Relaxed structures: P-4m2 HgCdTe2(100) [zincblende (110)] on P-4m2 AlInP2(112) [zincblende (110)]

3 cells of HgCdTe2(100) on 2 of AlInP2(112), with [011] along [11-1]; the film is strained by +0.3% and −0.2% in the plane and +0.1% along its normal. The learned potential PET-MAD placed the film on the substrate, for up to three pairs of terminations. DFT then relaxed up to 6 Å on each side of the interface, with the rest of the substrate held and the rest of the film rigid, and the same atoms of each slab alone.

The interface (18 Al, 15 Cd, 15 Hg, 18 In, 36 P and 30 Te atoms), relaxed in r2SCAN+rVV10:
132
Lattice="0 8.0216 0 -11.3126 0 0 0 0 53.76" pbc="T T F"
P -7.132 5.844 7.104
P -1.476 5.844 7.104
P -7.332 2.04 7.266
P -1.676 2.04 7.266
Al -6.079 3.911 7.83
Al -0.423 3.911 7.83
In -6.048 7.989 7.783
In -0.392 7.989 7.783
Al -8.498 1.945 9.327
Al -2.841 1.945 9.327
P -9.918 3.85 9.306
P -4.262 3.85 9.306
In -8.487 5.938 9.28
In -2.831 5.938 9.28
P -9.89 0.022 9.498
P -4.234 0.022 9.498
P -7.088 1.855 11.281
P -1.431 1.855 11.281
In -5.681 3.963 11.423
In -0.025 3.963 11.423
Al -5.671 7.956 11.414
Al -0.015 7.956 11.414
P -7.113 6.053 11.45
P -1.456 6.053 11.45
P -9.899 7.875 13.305
P -4.242 7.875 13.305
In -8.485 1.949 13.395
In -2.828 1.949 13.395
Al -8.485 5.96 13.395
Al -2.828 5.96 13.395
P -9.899 4.045 13.485
P -4.242 4.045 13.485
P -7.07 5.881 15.31
P -1.414 5.881 15.31
Al -5.656 3.966 15.4
Al 0 3.966 15.4
In -5.656 7.977 15.4
In 0 7.977 15.4
P -7.07 2.051 15.49
P -1.414 2.051 15.49
P -9.899 3.887 17.316
P -4.242 3.887 17.316
Al -8.485 1.972 17.406
Al -2.828 1.972 17.406
In -8.485 5.983 17.406
In -2.828 5.983 17.406
P -9.899 0.057 17.496
P -4.242 0.057 17.496
P -7.112 1.885 19.328
P -1.411 1.876 19.343
In -5.697 3.968 19.367
Al -11.298 7.997 19.398
Al -5.683 8.011 19.415
In -11.276 3.956 19.464
P -7.089 6.079 19.528
P -1.373 6.071 19.456
Al -2.895 6.057 21.272
P -9.877 7.888 21.349
P -4.282 7.965 21.332
P -4.196 4.075 21.373
In -8.471 1.961 21.469
In -2.758 1.998 21.507
Al -8.486 5.952 21.47
P -9.9 4.055 21.639
In -0.364 0.074 23.078
P -1.676 5.949 23.234
Al -5.567 3.991 23.267
P -6.834 1.958 23.429
Al -0.24 4.085 23.398
P -7.071 5.81 23.393
In -5.494 7.784 23.572
P -1.539 2.154 23.741
Te -8.443 2.218 25.323
Hg -4.247 3.692 25.393
Hg -8.047 5.152 25.573
Hg -1.85 6.664 25.798
Te -10.965 4.95 25.922
Te -4.094 0.182 25.996
Te -11.246 0.695 27.793
Cd -8.432 0.926 27.991
Te -7.387 6.298 28.012
Cd -4.595 6.279 28.035
Cd -0.612 3.345 28.089
Te -3.438 3.728 28.085
Te -7.377 2.271 30.271
Hg -4.544 2.275 30.275
Te -11.148 4.944 30.271
Hg -8.315 4.949 30.275
Te -3.607 7.618 30.271
Hg -0.773 7.623 30.275
Te -11.123 0.934 32.582
Cd -8.296 0.924 32.579
Te -3.581 3.608 32.582
Cd -0.754 3.598 32.579
Te -7.352 6.282 32.582
Cd -4.525 6.272 32.579
Te -7.377 2.271 34.887
Hg -4.544 2.275 34.89
Te -11.148 4.944 34.887
Hg -8.315 4.949 34.89
Te -3.607 7.618 34.887
Hg -0.773 7.623 34.89
Te -11.123 0.934 37.197
Cd -8.296 0.924 37.194
Te -3.581 3.608 37.197
Cd -0.754 3.598 37.194
Te -7.352 6.282 37.197
Cd -4.525 6.272 37.194
Te -7.377 2.271 39.502
Hg -4.544 2.275 39.505
Te -11.148 4.944 39.502
Hg -8.315 4.949 39.505
Te -3.607 7.618 39.502
Hg -0.773 7.623 39.505
Te -11.123 0.934 41.812
Cd -8.296 0.924 41.809
Te -3.581 3.608 41.812
Cd -0.754 3.598 41.809
Te -7.352 6.282 41.812
Cd -4.525 6.272 41.809
Te -7.328 2.312 44.067
Te -11.098 4.986 44.067
Te -3.557 7.66 44.067
Hg -4.464 2.358 44.231
Hg -8.234 5.032 44.231
Hg -0.693 7.706 44.231
Cd -8.549 0.566 45.838
Cd -1.008 3.24 45.838
Cd -4.779 5.914 45.838
Te -11.203 0.819 46.655
Te -3.661 3.493 46.655
Te -7.432 6.167 46.655

The strained slab of P-4m2 HgCdTe2(100) [zincblende (110)] alone (15 Cd, 15 Hg and 30 Te atoms), relaxed in r2SCAN+rVV10:
60
Lattice="0 8.0216 0 -11.3126 0 0 0 0 34.56" pbc="T T F"
Te -7.482 2.183 6.698
Te -11.253 4.858 6.698
Te -3.712 7.531 6.699
Hg -4.849 1.901 7.509
Hg -8.62 4.573 7.509
Hg -1.079 7.248 7.51
Cd -8.31 1.004 9.106
Cd -0.768 3.678 9.106
Cd -4.539 6.351 9.107
Te -11.146 1 9.242
Te -3.604 3.674 9.241
Te -7.375 6.348 9.242
Te -7.42 2.275 11.496
Hg -4.586 2.279 11.5
Te -11.191 4.949 11.496
Hg -8.357 4.953 11.5
Te -3.649 7.623 11.496
Hg -0.815 7.627 11.5
Te -11.165 0.938 13.806
Cd -8.338 0.929 13.803
Te -3.623 3.612 13.806
Cd -0.796 3.603 13.803
Te -7.394 6.286 13.806
Cd -4.567 6.276 13.803
Te -7.42 2.275 16.111
Hg -4.586 2.279 16.115
Te -11.191 4.949 16.111
Hg -8.357 4.953 16.115
Te -3.649 7.623 16.111
Hg -0.815 7.627 16.115
Te -11.165 0.938 18.422
Cd -8.338 0.929 18.419
Te -3.623 3.612 18.422
Cd -0.796 3.603 18.419
Te -7.394 6.286 18.422
Cd -4.567 6.276 18.419
Te -7.42 2.275 20.726
Hg -4.586 2.279 20.73
Te -11.191 4.949 20.726
Hg -8.357 4.953 20.73
Te -3.649 7.623 20.726
Hg -0.815 7.627 20.73
Te -11.165 0.938 23.037
Cd -8.338 0.929 23.034
Te -3.623 3.612 23.037
Cd -0.796 3.603 23.034
Te -7.394 6.286 23.037
Cd -4.567 6.276 23.034
Te -7.37 2.317 25.291
Te -11.141 4.991 25.291
Te -3.599 7.664 25.291
Hg -4.506 2.363 25.455
Hg -8.277 5.037 25.455
Hg -0.735 7.71 25.455
Cd -8.591 0.57 27.063
Cd -1.05 3.244 27.063
Cd -4.821 5.918 27.063
Te -11.245 0.823 27.88
Te -3.704 3.497 27.88
Te -7.474 6.171 27.88

The interface (18 Al, 15 Cd, 15 Hg, 18 In, 36 P and 30 Te atoms), relaxed in r2SCAN+rVV10:
132
Lattice="0 8.0216 0 -11.3126 0 0 0 0 53.76" pbc="T T F"
P -7.132 5.844 7.084
P -1.476 5.844 7.084
P -7.332 2.04 7.246
P -1.676 2.04 7.246
Al -6.079 3.911 7.809
Al -0.423 3.911 7.809
In -6.048 7.989 7.763
In -0.392 7.989 7.763
Al -8.498 1.945 9.307
Al -2.841 1.945 9.307
P -9.918 3.85 9.285
P -4.262 3.85 9.285
In -8.487 5.938 9.259
In -2.831 5.938 9.259
P -9.89 0.022 9.478
P -4.234 0.022 9.478
P -7.088 1.855 11.261
P -1.431 1.855 11.261
In -5.681 3.963 11.403
In -0.025 3.963 11.403
P -7.113 6.053 11.43
P -1.456 6.053 11.43
Al -5.671 7.956 11.394
Al -0.015 7.956 11.394
P -9.899 7.875 13.285
P -4.242 7.875 13.285
In -8.485 1.949 13.375
In -2.828 1.949 13.375
Al -8.485 5.96 13.375
Al -2.828 5.96 13.375
P -9.899 4.045 13.465
P -4.242 4.045 13.465
P -7.07 5.881 15.29
P -1.414 5.881 15.29
Al -5.656 3.966 15.38
Al 0 3.966 15.38
In -5.656 7.977 15.38
In 0 7.977 15.38
P -7.07 2.051 15.47
P -1.414 2.051 15.47
P -9.899 3.887 17.295
P -4.242 3.887 17.295
Al -8.485 1.972 17.385
Al -2.828 1.972 17.385
In -8.485 5.983 17.385
In -2.828 5.983 17.385
P -9.899 0.057 17.475
P -4.242 0.057 17.475
P -1.439 1.855 19.297
P -7.101 1.891 19.355
In -5.659 3.973 19.358
In -0.036 3.95 19.391
Al -11.306 7.997 19.385
Al -5.658 8.006 19.424
P -7.066 6.071 19.463
P -1.405 6.087 19.486
Al -8.585 5.929 21.298
P -9.9 7.895 21.284
In -2.812 1.919 21.425
P -4.098 4.093 21.4
Al -2.772 6.082 21.442
P -4.297 7.899 21.416
In -8.489 1.968 21.522
P -9.992 4.032 21.525
Al -5.946 3.949 22.742
P -7.277 5.774 23.214
P -1.239 2.044 23.406
P -1.499 6.018 23.447
Al -0.092 4.132 23.469
In -11.061 7.898 23.542
In -5.849 7.882 23.472
P -7.028 2.107 23.647
Te -2.863 1.757 25.29
Cd -7.385 4.344 25.455
Cd -2.64 6.876 25.543
Cd -9.846 0.964 25.681
Te -10.129 3.877 25.823
Te -5.434 6.708 26.038
Te -5.789 3.17 27.779
Hg -6.236 0.487 28.029
Hg -2.856 3.013 27.991
Te -1.897 5.677 27.998
Hg -10.431 5.696 28.082
Te -9.157 0.138 28.219
Cd -10.401 1.59 30.285
Te -1.915 1.581 30.288
Te -9.457 4.255 30.288
Cd -6.63 4.264 30.285
Te -5.686 6.928 30.288
Cd -2.859 6.938 30.285
Te -9.482 0.244 32.592
Hg -6.649 0.239 32.596
Te -5.711 2.918 32.592
Hg -2.878 2.913 32.596
Hg -10.42 5.587 32.596
Te -1.94 5.592 32.592
Cd -10.401 1.59 34.9
Te -1.915 1.581 34.903
Te -9.457 4.255 34.903
Cd -6.63 4.264 34.9
Te -5.686 6.928 34.903
Cd -2.859 6.938 34.9
Te -9.482 0.244 37.207
Hg -6.649 0.239 37.211
Te -5.711 2.918 37.207
Hg -2.878 2.913 37.211
Hg -10.42 5.587 37.211
Te -1.94 5.592 37.207
Cd -10.401 1.59 39.515
Te -1.915 1.581 39.518
Te -9.457 4.255 39.518
Cd -6.63 4.264 39.515
Te -5.686 6.928 39.518
Cd -2.859 6.938 39.515
Te -9.482 0.244 41.822
Hg -6.649 0.239 41.826
Te -5.711 2.918 41.822
Hg -2.878 2.913 41.826
Hg -10.42 5.587 41.826
Te -1.94 5.592 41.822
Te -1.896 1.526 44.107
Te -9.438 4.2 44.107
Te -5.667 6.874 44.107
Cd -10.37 1.518 44.202
Cd -6.599 4.192 44.202
Cd -2.828 6.866 44.202
Hg -6.913 0.614 45.848
Hg -3.142 3.288 45.848
Hg -10.683 5.962 45.848
Te -9.561 0.353 46.643
Te -5.79 3.027 46.643
Te -2.019 5.701 46.643

The strained slab of P-4m2 HgCdTe2(100) [zincblende (110)] alone (15 Cd, 15 Hg and 30 Te atoms), relaxed in r2SCAN+rVV10:
60
Lattice="0 8.0216 0 -11.3126 0 0 0 0 34.56" pbc="T T F"
Te -2.089 1.654 6.682
Te -9.631 4.329 6.682
Te -5.86 7.002 6.683
Cd -10.752 1.912 7.503
Cd -6.981 4.585 7.504
Cd -3.21 7.26 7.504
Hg -6.662 0.119 9.106
Hg -2.891 2.793 9.107
Hg -10.433 5.466 9.106
Te -9.524 0.162 9.267
Te -5.753 2.836 9.268
Te -1.982 5.51 9.268
Te -2 1.549 11.523
Cd -10.486 1.559 11.52
Te -9.541 4.223 11.523
Cd -6.715 4.232 11.52
Te -5.771 6.897 11.523
Cd -2.944 6.906 11.52
Te -9.567 0.212 13.828
Hg -6.734 0.208 13.831
Te -5.796 2.886 13.828
Hg -2.963 2.882 13.831
Hg -10.505 5.556 13.831
Te -2.026 5.56 13.828
Te -2 1.549 16.138
Cd -10.486 1.559 16.135
Te -9.541 4.223 16.138
Cd -6.715 4.232 16.135
Te -5.771 6.897 16.138
Cd -2.944 6.906 16.135
Te -9.567 0.212 18.442
Hg -6.734 0.208 18.446
Te -5.796 2.886 18.442
Hg -2.963 2.882 18.446
Hg -10.505 5.556 18.446
Te -2.026 5.56 18.442
Cd -10.486 1.559 20.75
Cd -6.715 4.232 20.75
Cd -2.944 6.906 20.75
Te -2 1.549 20.753
Te -9.541 4.223 20.753
Te -5.771 6.897 20.753
Te -9.567 0.212 23.058
Hg -6.734 0.208 23.061
Te -5.796 2.886 23.058
Hg -2.963 2.882 23.061
Hg -10.505 5.556 23.061
Te -2.026 5.56 23.058
Te -1.981 1.495 25.342
Te -9.523 4.169 25.342
Te -5.752 6.843 25.342
Cd -10.455 1.487 25.437
Cd -6.684 4.161 25.437
Cd -2.913 6.835 25.437
Hg -6.998 0.583 27.083
Hg -3.227 3.257 27.083
Hg -10.768 5.931 27.083
Te -9.646 0.322 27.878
Te -5.875 2.996 27.878
Te -2.104 5.67 27.878
